Relaxed structures from a DFT study of P on In's site near the interface of HfO2 on In-terminated InP(001)

They can include metastable forms and reference structures, such as a clean host or a free molecule. Learned potentials proposed many of the starting structures, and made any amorphous part.

A periodic cell (H2Hf40In47O91P41), relaxed in HSE06:
221
Lattice="11.8136 0 0 0 11.8136 0 -0.8021 0.7051 27.9106" pbc="T T T"
O 1.343 1.627 0.232
In 9.156 5.606 0.167
In 11.733 8.865 0.281
In 5.302 9.364 0.284
In 8.884 0.249 0.663
H 9.88 10.579 0.681
In 11.632 3.214 0.761
In 2.758 0.188 1.162
P 7.197 4.53 1.528
P 10.093 7.5 1.637
P 4.079 7.599 1.621
P 1.421 4.91 1.677
P 7.024 10.607 1.72
P 4.359 1.952 1.864
P 1.107 10.403 2.027
P 10.114 1.822 2.175
In 5.716 6.131 2.99
In 8.559 9.06 3.066
In 2.731 3.407 3.243
In 11.628 6.146 3.208
In 5.702 0.265 3.297
In 2.757 8.979 3.337
In 8.498 3.299 3.376
In 11.57 0.223 3.47
P 7.132 7.581 4.599
P 1.326 1.803 4.723
P 10.095 4.749 4.732
P 4.284 4.782 4.692
P 10.011 10.478 4.699
P 4.216 10.571 4.736
P 7.13 1.717 4.813
P 1.23 7.583 4.781
In 8.639 0.197 6.204
In 2.764 0.288 6.177
In 5.655 3.249 6.204
In 11.585 3.252 6.178
In 2.768 6.168 6.218
In 8.592 6.182 6.184
In 5.727 9.069 6.162
In 11.559 9.098 6.181
P 10.118 1.722 7.623
P 1.251 10.614 7.59
P 4.202 1.768 7.675
P 7.147 4.688 7.691
P 1.223 4.755 7.685
P 4.239 7.638 7.692
P 10.092 7.631 7.655
P 7.22 10.507 7.695
In 5.723 0.242 9.043
In -0.166 0.3 9.073
In 8.642 3.179 9.124
In 2.712 3.278 9.109
In 2.734 9.168 9.074
In 5.696 6.159 9.205
In 11.527 6.213 9.193
In 8.698 9.035 9.223
P 4.241 10.615 10.514
P 7.201 1.619 10.576
P 1.244 1.803 10.559
P 10.085 4.658 10.605
P 4.089 4.762 10.645
P 10.376 10.505 10.616
P 7.238 7.551 10.697
P 1.15 7.875 10.652
In 5.548 3.074 11.919
In 2.725 12.093 11.911
In 5.69 9.112 11.971
P -0.172 9.165 11.96
In -0.185 3.278 12.088
In 8.685 11.884 12.064
In 2.509 6.218 12.201
In 8.642 5.982 12.265
P 1.229 10.488 13.18
P 10.075 1.698 13.427
P 6.974 4.445 13.441
P 4.177 1.614 13.546
P 4.19 7.713 13.459
P 7.165 10.433 13.548
P 1.019 4.801 13.7
P 10.089 7.207 13.866
In 11.324 11.747 14.643
In 2.855 3.429 14.685
In 8.295 2.811 14.848
In 5.601 6.066 14.782
In 2.944 9.321 14.923
In 8.448 8.718 14.999
In 5.793 12.019 14.979
O 10.16 10.125 15.183
O 3.945 5.082 15.592
O 7.161 1.433 15.92
In 10.816 5.969 15.888
O 6.999 7.091 15.925
O 4.409 10.615 15.925
O 9.414 4.164 15.962
H 1.928 9.036 16.266
O 2.458 3.06 16.731
O -0.255 11.805 16.716
O 11.29 7.899 16.85
O 0.826 5.601 17.137
Hf 10.668 9.834 17.063
O 8.533 9.018 17.162
Hf 2.999 5.084 17.392
O 4.973 1.126 17.62
O 6.886 3.57 17.722
Hf 8.808 4.027 17.836
O 2.893 7.109 17.802
O 6.72 11.201 17.796
Hf 7.094 7.377 17.889
Hf 4.741 10.827 17.886
O 9.022 1.997 17.952
O -0.056 2.76 18.005
O 10.143 5.701 17.969
Hf 7.004 1.477 18.159
Hf 3.3 1.999 18.213
O 5.697 8.778 18.225
O 4.275 3.853 18.338
Hf 0.882 7.501 18.268
O 0.61 9.521 18.292
O 9.692 11.094 18.31
Hf 10.856 1.043 18.371
O 5.388 6.299 18.423
O 2.856 11.758 18.391
Hf -0.019 4.502 18.821
O 7.744 5.562 18.963
Hf 8.04 10.16 19.027
O 1.949 4.877 19.208
Hf 4.153 7.662 19.396
O 8.413 7.948 19.411
Hf 5.873 4.526 19.466
O 3.914 9.771 19.519
O 9.849 4.095 19.631
O 0.368 11.847 19.601
Hf 1.81 10.418 19.673
O 6.208 2.551 19.864
O -0.307 6.83 19.906
O 7.64 12.242 19.895
Hf 9.422 6.292 20.021
O 2.076 8.148 19.959
O 2.993 2.434 20.138
O 10.345 1.46 20.524
O 4.076 5.524 20.549
O 6.738 9.789 20.638
O 9.434 10.123 20.606
O 4.948 12.086 20.726
O 0.248 4.024 20.797
Hf 2.254 4.282 21.156
O 4.779 7.956 21.341
O 0.492 9.868 21.346
Hf 10.903 11.447 21.263
Hf 6.701 1.373 21.421
Hf 4.909 10.185 21.427
Hf 10.181 3.251 21.491
O 6.433 4.966 21.501
O 2.777 11.071 21.497
O 9.242 5.181 21.744
Hf 0.938 7.773 21.741
Hf 3.33 1.242 21.768
O 8.187 2.708 22.072
Hf 8.163 9.875 22.13
O 1.939 2.672 22.328
Hf 4.962 6.107 22.335
O 1.784 5.953 22.367
O 4.949 2.097 22.543
O 8.172 7.956 22.514
O 6.696 11.388 22.633
O 0.394 12.248 22.616
O 9.639 11.175 22.853
O -0.496 7.7 22.982
O 2.254 8.74 22.983
O 3.885 4.527 23.145
Hf 7.81 4.583 23.178
O -0.665 3.366 23.275
Hf 1.583 10.663 23.268
O 4.598 10.138 23.418
O 2.691 0.733 23.756
Hf 0.719 2.042 23.916
O 6.482 6.049 23.861
O 4.003 6.798 24.129
O 9.046 5.913 24.322
O 8.017 9.818 24.269
O -0.09 9.999 24.321
Hf 4.577 2.986 24.418
O 6.517 3.243 24.353
Hf 2.191 5.659 24.412
Hf 8.026 7.723 24.495
O 8.91 3.416 24.628
Hf 6.22 10.841 24.625
O 2.115 3.577 24.684
O 10.808 0.888 24.768
O 0.147 5.884 24.831
O 5.977 8.464 24.807
Hf 3.697 8.786 24.802
Hf 9.852 10.773 24.828
O 5.198 0.871 24.946
Hf -0.138 8.024 24.947
O 2.427 10.358 25.121
Hf 10.398 4.643 25.177
O 1.933 7.587 25.277
O 7.913 11.975 25.334
O 9.768 8.549 25.41
Hf 7.766 2.104 25.621
Hf 5.472 6.532 25.713
Hf 3.372 12.074 25.772
O 1.4 1.211 25.912
O -0.124 3.206 25.896
O 4.964 4.605 26.005
O 4.79 10.408 26.115
O 3.689 2.375 26.378
O 7.325 6.855 26.402
O 4.13 7.722 26.64
Hf -0.635 1.186 26.655
Hf 1.832 3.263 26.66
O 2.208 5.222 26.681
O 10.647 11.054 26.765
O 9.355 1.946 26.975
O 0.233 8.229 27.102
O 9.82 5.054 27.155
O 6.742 2.266 27.337
In 2.028 7.172 27.506
In 5.141 3.484 27.827
O 3.134 11.631 27.76

A periodic cell (H2Hf40In47O91P41, charge -1, net moment 1 μB), relaxed in HSE06:
221
Lattice="11.8136 0 0 0 11.8136 0 -0.8021 0.7051 27.9106" pbc="T T T"
O 1.335 1.625 0.236
In 9.145 5.599 0.174
In 11.71 8.845 0.259
In 5.283 9.346 0.285
H 9.754 10.526 0.509
In 8.833 0.221 0.641
In 11.594 3.184 0.763
In 2.737 0.171 1.164
P 7.175 4.519 1.517
P 10.066 7.5 1.635
P 4.044 7.585 1.617
P 1.381 4.889 1.671
P 6.983 10.594 1.739
P 4.332 1.945 1.856
P 1.066 10.387 2.003
P 10.072 1.776 2.161
In 5.672 6.103 2.984
In 8.513 9.039 3.079
In 2.689 3.386 3.238
In 11.591 6.126 3.206
In 5.653 0.25 3.306
In 2.695 8.952 3.326
In 8.459 3.263 3.362
In 11.531 0.188 3.468
P 7.075 7.556 4.587
P 1.289 1.767 4.7
P 10.049 4.719 4.707
P 4.244 4.759 4.686
P 9.969 10.454 4.703
P 4.141 10.555 4.708
P 7.084 1.704 4.81
P 1.184 7.556 4.784
In 11.541 3.211 6.145
In 5.634 9.043 6.13
In 8.588 0.179 6.204
In 2.711 0.261 6.185
In 5.606 3.225 6.214
In 2.724 6.136 6.224
In 8.537 6.144 6.162
In 11.508 9.067 6.194
P 10.078 1.707 7.606
P 1.192 4.676 7.649
P 10.026 7.584 7.626
P 7.102 10.501 7.63
P 1.202 10.588 7.592
P 4.147 1.746 7.676
P 7.096 4.67 7.688
P 4.175 7.625 7.693
In -0.213 0.283 9.077
In 2.661 3.232 9.147
In 8.599 3.156 9.117
In 11.489 6.138 9.127
In 8.564 9.012 9.122
In 2.659 9.141 9.113
In 5.651 12.03 9.061
In 5.631 6.139 9.207
P 10.211 10.452 10.451
P 4.175 10.6 10.54
P 7.16 1.604 10.56
P 1.224 1.73 10.602
P 10.062 4.625 10.589
P 1.015 7.794 10.578
P 4.022 4.767 10.657
P 7.184 7.537 10.675
P 11.327 8.998 11.74
In 5.563 3.126 11.9
In 5.631 9.083 11.977
In 8.673 11.848 12.017
In -0.215 3.241 12.089
In 2.699 12.048 12.053
In 8.668 6.024 12.231
In 2.429 6.27 12.225
P 10.066 1.641 13.412
P 7.007 4.484 13.426
P 1.324 10.464 13.387
P 4.238 1.665 13.525
P 4.128 7.741 13.502
P 7.152 10.421 13.515
P 0.996 4.765 13.713
P 10.134 7.243 13.841
In 2.879 3.432 14.678
In 5.601 6.104 14.745
In -0.384 11.765 14.655
In 8.319 2.818 14.816
In 8.486 8.762 14.976
In 2.975 9.473 15.01
In 5.843 12.056 14.95
O 10.153 10.19 15.201
O 3.972 5.083 15.59
O 7.194 1.457 15.933
O 9.44 4.166 15.941
In 10.869 5.978 15.859
O 7.014 7.113 15.909
O 4.529 10.68 15.961
H 2.268 8.957 16.496
O 2.495 3.054 16.735
O -0.463 7.932 16.815
O -0.243 11.825 16.751
O 0.869 5.622 17.143
Hf 10.679 9.857 17.061
O 8.567 9.032 17.164
Hf 3.031 5.077 17.386
O 5.021 1.148 17.675
O 6.927 3.582 17.738
Hf 8.853 4.038 17.817
O 6.778 11.222 17.829
O 10.181 5.716 17.948
O 2.938 7.073 17.857
Hf 7.132 7.393 17.869
Hf 4.8 10.853 17.914
O 9.059 2.01 17.966
O -0.044 2.785 18.002
Hf 7.05 1.49 18.177
Hf 3.337 2.01 18.227
Hf 0.925 7.539 18.245
O 5.745 8.797 18.238
O 4.322 3.865 18.34
O 0.604 9.548 18.325
Hf 10.89 1.056 18.378
O 5.441 6.321 18.442
O 9.725 11.103 18.351
O 2.89 11.772 18.399
Hf 0.016 4.526 18.817
O 7.79 5.578 18.946
Hf 8.077 10.157 19.042
O 1.99 4.814 19.2
Hf 4.196 7.674 19.405
O 8.45 7.959 19.409
Hf 5.919 4.539 19.456
O 3.952 9.783 19.535
O 9.882 4.117 19.625
O 0.408 11.88 19.627
Hf 1.84 10.437 19.67
O 6.248 2.568 19.882
O -0.261 6.838 19.882
O 7.68 12.257 19.931
Hf 9.459 6.303 20.003
O 2.105 8.178 19.958
O 3.035 2.443 20.155
O 10.369 1.478 20.544
O 4.093 5.546 20.554
O 6.762 9.8 20.65
O 9.462 10.114 20.632
O 4.976 12.099 20.739
O 0.269 4.054 20.805
Hf 2.278 4.285 21.154
Hf 10.922 11.458 21.264
Hf 6.731 1.388 21.432
O 4.804 7.97 21.362
O 0.517 9.883 21.356
Hf 4.933 10.197 21.436
Hf 10.207 3.274 21.488
O 6.457 4.987 21.501
O 2.801 11.082 21.505
O 9.263 5.205 21.737
Hf 0.967 7.786 21.729
Hf 3.355 1.25 21.777
O 8.211 2.732 22.079
Hf 8.178 9.89 22.145
O 1.954 2.676 22.331
Hf 4.978 6.116 22.335
O 1.808 5.966 22.367
O 8.176 7.972 22.53
O 4.968 2.107 22.558
O 6.708 11.396 22.647
O 0.407 12.254 22.626
O 9.65 11.197 22.859
O -0.476 7.707 22.966
O 2.272 8.747 22.988
O 3.9 4.534 23.149
Hf 7.831 4.603 23.17
O -0.645 3.38 23.277
Hf 1.599 10.672 23.266
O 4.609 10.152 23.428
O 2.703 0.739 23.764
Hf 0.734 2.052 23.918
O 6.496 6.058 23.867
O 4.016 6.805 24.134
O 9.063 5.931 24.325
O 8.029 9.833 24.287
O -0.079 10.007 24.317
Hf 4.593 2.996 24.426
O 6.535 3.257 24.359
Hf 2.205 5.663 24.407
Hf 8.034 7.736 24.505
O 8.93 3.433 24.62
Hf 6.229 10.855 24.635
O 2.131 3.583 24.693
O 10.818 0.902 24.768
O 0.16 5.889 24.825
O 5.986 8.474 24.812
Hf 3.709 8.795 24.803
Hf 9.868 10.786 24.827
Hf -0.127 8.029 24.93
O 5.202 0.879 24.955
O 2.434 10.362 25.125
Hf 10.409 4.655 25.183
O 1.943 7.591 25.278
O 7.925 11.999 25.328
O 9.784 8.557 25.409
Hf 7.79 2.125 25.622
Hf 5.479 6.538 25.715
Hf 3.377 12.079 25.778
O 1.408 1.221 25.916
O -0.111 3.22 25.9
O 4.969 4.611 26.004
O 4.797 10.417 26.123
O 3.697 2.38 26.389
O 7.33 6.862 26.406
O 4.142 7.734 26.643
Hf -0.63 1.196 26.657
Hf 1.836 3.269 26.671
O 2.216 5.226 26.688
O 10.661 11.063 26.764
O 9.372 1.973 26.977
O 0.225 8.219 27.09
O 9.809 5.053 27.156
O 6.741 2.264 27.329
In 2.02 7.172 27.502
In 5.135 3.479 27.828
O 3.122 11.622 27.762

A periodic cell (H2Hf40In47O91P41, charge -2), relaxed in HSE06:
221
Lattice="11.8136 0 0 0 11.8136 0 -0.8021 0.7051 27.9106" pbc="T T T"
O 1.329 1.624 0.237
In 9.139 5.598 0.181
In 11.695 8.83 0.245
In 5.274 9.338 0.289
H 9.636 10.501 0.339
In 8.787 0.2 0.629
In 11.568 3.164 0.766
In 2.724 0.159 1.167
P 7.162 4.514 1.51
P 10.046 7.505 1.635
P 4.024 7.577 1.615
P 1.35 4.876 1.671
P 4.313 1.942 1.849
P 6.954 10.586 1.763
P 1.038 10.377 1.984
P 10.041 1.741 2.149
In 5.647 6.088 2.986
In 8.482 9.027 3.103
In 2.661 3.373 3.24
In 11.563 6.118 3.21
In 5.617 0.245 3.322
In 2.651 8.935 3.32
In 8.436 3.24 3.355
In 11.504 0.163 3.469
P 7.034 7.542 4.59
P 1.263 1.741 4.686
P 4.217 4.747 4.681
P 10.018 4.702 4.694
P 9.943 10.441 4.712
P 4.082 10.55 4.69
P 7.056 1.699 4.81
P 1.151 7.545 4.788
In 11.512 3.184 6.131
In 5.559 9.031 6.119
In 2.67 0.244 6.201
In 8.551 0.166 6.214
In 5.575 3.216 6.223
In 2.692 6.115 6.231
In 8.508 6.129 6.161
In 11.475 9.052 6.219
P 10.052 1.694 7.6
P 1.173 4.626 7.624
P 9.992 7.558 7.624
P 7.021 10.496 7.587
P 1.168 10.578 7.611
P 4.112 1.737 7.676
P 7.061 4.667 7.69
P 4.111 7.627 7.701
In -0.251 0.273 9.106
In 8.573 3.148 9.114
In 11.487 6.113 9.109
In 8.499 9.01 9.077
In 5.612 12.018 9.064
In 2.634 3.218 9.167
In 5.579 6.14 9.206
In 2.586 9.12 9.177
P 10.115 10.426 10.369
P 7.129 1.606 10.55
P 1.219 1.701 10.63
P 10.058 4.602 10.572
P 0.894 7.77 10.586
P 4.141 10.598 10.553
P 3.975 4.785 10.67
P 7.137 7.543 10.653
P 10.996 8.791 11.59
In 5.568 3.172 11.884
In 5.594 9.076 11.987
In 8.677 11.84 11.969
In -0.23 3.226 12.094
In 2.696 12.032 12.125
In 8.712 6.092 12.165
In 2.367 6.334 12.247
P 10.068 1.608 13.407
P 7.048 4.518 13.392
P 1.376 10.412 13.446
P 4.274 1.699 13.509
P 7.164 10.419 13.486
P 4.103 7.758 13.55
P 0.988 4.753 13.725
P 10.168 7.246 13.834
In -0.332 11.741 14.635
In 2.895 3.438 14.669
In 5.616 6.109 14.716
In 8.336 2.832 14.787
In 5.899 12.091 14.905
In 8.513 8.774 14.95
In 3.02 9.563 15.083
O 10.151 10.209 15.212
O 3.994 5.082 15.593
In 10.908 5.968 15.84
O 7.222 1.478 15.94
O 9.461 4.157 15.938
O 7.029 7.112 15.905
O 4.627 10.743 15.953
O 2.52 3.053 16.737
H 2.529 9.095 16.683
O -0.407 7.946 16.796
O -0.235 11.823 16.756
Hf 10.69 9.859 17.057
O 0.893 5.62 17.151
O 8.589 9.034 17.167
Hf 3.05 5.074 17.379
O 5.05 1.159 17.709
O 6.948 3.585 17.749
Hf 8.876 4.04 17.81
O 6.809 11.229 17.85
O 10.209 5.722 17.949
O 2.954 7.063 17.868
Hf 7.152 7.398 17.856
Hf 4.831 10.864 17.906
O 9.085 2.014 17.978
O -0.017 2.784 18.006
Hf 7.077 1.494 18.184
Hf 3.358 2.015 18.232
Hf 0.944 7.543 18.248
O 5.764 8.804 18.231
O 4.344 3.871 18.345
O 0.604 9.55 18.348
Hf 10.914 1.053 18.37
O 9.749 11.101 18.37
O 2.91 11.779 18.396
O 5.466 6.332 18.455
Hf 0.038 4.525 18.816
O 7.813 5.584 18.936
Hf 8.102 10.151 19.046
O 2.011 4.802 19.202
Hf 4.217 7.687 19.4
O 8.471 7.961 19.41
Hf 5.943 4.544 19.452
O 3.978 9.793 19.54
O 9.901 4.119 19.623
O 0.431 11.891 19.635
Hf 1.862 10.444 19.662
O 6.271 2.576 19.894
O -0.237 6.847 19.886
Hf 9.481 6.305 19.992
O 2.128 8.188 19.962
O 7.705 12.264 19.951
O 3.053 2.446 20.162
O 10.387 1.482 20.553
O 4.104 5.543 20.562
O 9.479 10.106 20.644
O 6.778 9.802 20.653
O 0.285 4.062 20.809
O 4.993 12.108 20.752
Hf 2.296 4.288 21.153
Hf 10.936 11.461 21.261
Hf 6.75 1.395 21.437
O 4.819 7.973 21.363
O 0.535 9.888 21.361
Hf 4.949 10.204 21.437
Hf 10.224 3.278 21.486
O 6.475 4.998 21.501
O 2.815 11.086 21.507
O 9.278 5.215 21.733
Hf 0.981 7.792 21.723
Hf 3.371 1.254 21.783
O 8.227 2.744 22.083
Hf 8.188 9.896 22.15
O 1.968 2.68 22.336
Hf 4.99 6.121 22.333
O 1.821 5.971 22.369
O 8.18 7.98 22.539
O 4.979 2.116 22.567
O 0.416 12.257 22.628
O 6.716 11.397 22.652
O 9.661 11.205 22.86
O -0.464 7.71 22.96
O 2.283 8.748 22.993
O 3.911 4.54 23.157
Hf 7.848 4.615 23.165
O -0.629 3.383 23.276
Hf 1.61 10.676 23.263
O 4.618 10.156 23.432
O 2.709 0.739 23.767
Hf 0.745 2.057 23.918
O 6.507 6.063 23.87
O 4.026 6.81 24.134
O 9.077 5.942 24.326
O 8.039 9.841 24.297
O -0.07 10.012 24.317
Hf 4.605 3.002 24.432
O 6.548 3.265 24.363
Hf 2.217 5.663 24.405
Hf 8.042 7.743 24.511
O 8.945 3.445 24.612
Hf 6.235 10.863 24.637
O 2.144 3.586 24.699
O 10.826 0.907 24.768
O 0.171 5.892 24.824
O 5.995 8.48 24.815
Hf 3.718 8.799 24.805
Hf 9.878 10.795 24.826
Hf -0.116 8.033 24.922
O 5.204 0.881 24.956
O 2.441 10.364 25.127
Hf 10.418 4.663 25.189
O 1.952 7.592 25.283
O 7.934 12.019 25.309
O 9.796 8.562 25.409
Hf 7.809 2.139 25.622
Hf 5.487 6.541 25.715
Hf 3.381 12.081 25.781
O 1.414 1.225 25.92
O -0.1 3.226 25.898
O 4.973 4.615 26.003
O 4.803 10.422 26.128
O 3.703 2.382 26.393
O 7.337 6.865 26.407
O 4.153 7.739 26.644
Hf -0.626 1.202 26.658
Hf 1.841 3.269 26.679
O 2.222 5.226 26.694
O 10.663 11.07 26.766
O 9.387 1.998 26.974
O 0.221 8.211 27.084
O 9.803 5.053 27.156
O 6.738 2.262 27.321
In 2.016 7.168 27.504
In 5.132 3.478 27.829
O 3.116 11.618 27.763

A periodic cell (H2Hf40In47O91P41), relaxed in HSE06:
221
Lattice="11.8136 0 0 0 11.8136 0 -0.8021 0.7051 27.9106" pbc="T T T"
O 1.333 1.618 0.213
In 9.127 5.61 0.185
H 9.535 10.491 0.194
In 11.708 8.839 0.251
In 5.282 9.331 0.273
In 8.748 0.182 0.622
In 11.556 3.14 0.772
In 2.727 0.151 1.154
P 7.163 4.499 1.531
P 10.054 7.505 1.65
P 4.027 7.572 1.622
P 1.337 4.851 1.69
P 6.939 10.569 1.798
P 4.317 1.923 1.871
P 1.05 10.375 2.018
P 10.027 1.705 2.148
In 5.634 6.072 3.006
In 8.479 9.011 3.121
In 11.554 6.096 3.229
In 2.65 3.346 3.255
In 5.604 0.228 3.358
In 8.438 3.211 3.377
In 2.663 8.919 3.352
In 11.503 0.164 3.498
P 7.03 7.528 4.624
P 4.197 4.724 4.713
P 10.018 4.674 4.743
P 9.939 10.432 4.74
P 1.249 1.745 4.751
P 1.148 7.519 4.82
P 4.087 10.532 4.763
P 7.05 1.68 4.857
In 11.51 3.188 6.219
In 8.487 6.1 6.187
In 5.595 9.024 6.176
In 11.483 9.05 6.227
In 2.651 0.231 6.255
In 5.545 3.189 6.254
In 2.667 6.074 6.27
In 8.561 11.968 6.251
P 9.987 7.555 7.644
P 4.085 1.725 7.748
P 10.066 1.654 7.685
P 7.034 4.64 7.728
P 4.103 7.603 7.717
P 7.06 10.494 7.691
P 1.135 10.568 7.677
P 1.166 4.622 7.771
In 8.538 3.106 9.129
In 8.518 8.97 9.133
In 5.588 12.014 9.14
In -0.253 0.246 9.227
In 5.513 6.086 9.216
In 11.438 6.138 9.172
In 2.619 9.116 9.164
In 2.578 3.106 9.318
P 7.123 1.594 10.623
P 10.042 4.567 10.589
P 7.08 7.529 10.642
P 10.105 10.399 10.58
P 4.087 10.593 10.608
P 3.928 4.756 10.737
P 0.956 7.811 10.688
P 1.208 1.566 10.864
P -0.013 9.54 11.742
In 5.551 3.166 11.941
In 8.555 5.989 12.042
In 5.561 9.07 11.98
In 8.66 11.894 12.132
In -0.339 3.164 12.18
In 2.382 6.3 12.335
In 2.638 11.761 12.441
P 4.227 1.733 13.532
P 7.008 4.557 13.461
P 7.047 10.475 13.538
P 10.119 1.522 13.569
P 4.03 7.829 13.556
P 0.881 4.789 13.759
P -0.307 8.694 13.799
P 9.841 7.233 13.889
In 2.672 3.287 14.733
In 5.468 6.112 14.716
O 10.912 9.848 14.729
In 2.87 9.9 14.664
In 8.369 2.835 14.768
In 0.559 1.023 15.022
In 8.144 8.748 14.999
In 5.786 12.174 14.99
O 3.905 5.046 15.568
In 11.01 5.908 15.787
O 7.23 1.503 15.921
O 9.48 4.247 15.886
O 6.942 7.161 15.881
O 4.503 10.71 15.947
H 1.802 9.55 15.986
O -0.345 7.903 16.678
O -0.26 11.847 16.676
O 2.492 3.085 16.846
O 8.783 9.165 16.94
Hf 10.866 9.881 16.87
O 0.923 5.597 17.134
Hf 3.09 5.101 17.394
O 5.066 1.144 17.626
O 6.974 3.603 17.725
Hf 8.901 4.053 17.773
O 2.94 7.152 17.778
O 6.827 11.21 17.779
O 9.09 2.024 17.924
O -0.065 2.775 17.924
O 10.245 5.726 17.907
Hf 7.08 7.347 17.864
Hf 4.834 10.85 17.881
Hf 7.085 1.497 18.135
Hf 0.936 7.506 18.223
O 5.769 8.789 18.194
Hf 3.405 2.016 18.255
O 4.37 3.871 18.348
O 0.613 9.529 18.258
O 9.848 11.046 18.259
Hf 10.883 1.045 18.384
O 5.421 6.3 18.404
O 2.924 11.78 18.391
Hf 0.059 4.498 18.786
O 7.809 5.592 18.926
Hf 8.174 10.164 18.962
O 2.012 4.9 19.214
O 8.491 7.99 19.24
Hf 4.181 7.68 19.398
Hf 5.96 4.528 19.457
O 3.975 9.778 19.501
O 9.911 4.142 19.587
Hf 1.865 10.435 19.65
O 0.44 11.872 19.594
O 6.269 2.56 19.848
O -0.254 6.847 19.874
O 2.115 8.175 19.93
O 7.737 12.265 19.877
Hf 9.498 6.309 19.961
O 3.073 2.471 20.161
O 10.393 1.471 20.501
O 4.116 5.582 20.536
O 6.811 9.805 20.573
O 9.499 10.116 20.581
O 5 12.108 20.689
O 0.304 4.011 20.761
Hf 2.309 4.298 21.157
Hf 10.959 11.453 21.248
O 4.835 7.987 21.334
O 0.543 9.88 21.324
Hf 6.765 1.38 21.393
Hf 4.988 10.209 21.401
Hf 10.23 3.276 21.46
O 6.478 4.988 21.482
O 2.825 11.082 21.47
O 9.291 5.216 21.694
Hf 0.979 7.785 21.721
Hf 3.385 1.251 21.772
O 8.234 2.735 22.042
Hf 8.202 9.888 22.093
O 1.985 2.675 22.323
Hf 5.002 6.126 22.324
O 1.808 5.963 22.362
O 5.01 2.098 22.537
O 8.193 7.972 22.486
O 6.715 11.379 22.585
O 0.433 12.252 22.603
O 9.673 11.186 22.822
O -0.461 7.716 22.954
O 2.289 8.743 22.971
O 3.926 4.53 23.106
O -0.621 3.361 23.222
Hf 7.862 4.61 23.151
Hf 1.628 10.673 23.249
O 4.633 10.155 23.396
O 2.724 0.73 23.743
O 6.519 6.061 23.847
Hf 0.751 2.059 23.896
O 4.028 6.798 24.121
O 8.035 9.839 24.243
O 6.567 3.268 24.344
O 9.083 5.942 24.299
O -0.057 10.018 24.3
Hf 4.625 3.001 24.411
Hf 2.21 5.668 24.406
Hf 8.044 7.744 24.473
O 8.966 3.449 24.589
Hf 6.239 10.869 24.602
O 10.829 0.897 24.742
O 2.159 3.591 24.679
O 0.166 5.899 24.824
O 5.998 8.466 24.785
Hf 3.734 8.795 24.785
Hf 9.877 10.793 24.802
O 5.206 0.887 24.927
Hf -0.112 8.045 24.92
O 2.461 10.362 25.106
Hf 10.409 4.681 25.216
O 7.946 12.029 25.249
O 1.959 7.599 25.273
O 9.793 8.573 25.378
Hf 7.833 2.141 25.609
Hf 5.497 6.538 25.705
Hf 3.39 12.083 25.768
O 1.423 1.224 25.896
O -0.092 3.224 25.855
O 4.985 4.609 25.987
O 4.826 10.427 26.107
O 3.71 2.383 26.385
O 7.35 6.865 26.387
Hf -0.622 1.199 26.631
O 4.165 7.744 26.632
Hf 1.843 3.268 26.656
O 2.219 5.229 26.682
O 10.663 11.068 26.757
O 9.403 2.015 26.958
O 0.222 8.215 27.081
O 9.798 5.056 27.166
O 6.74 2.249 27.303
In 2.023 7.173 27.495
O 3.119 11.607 27.747
In 5.134 3.468 27.821
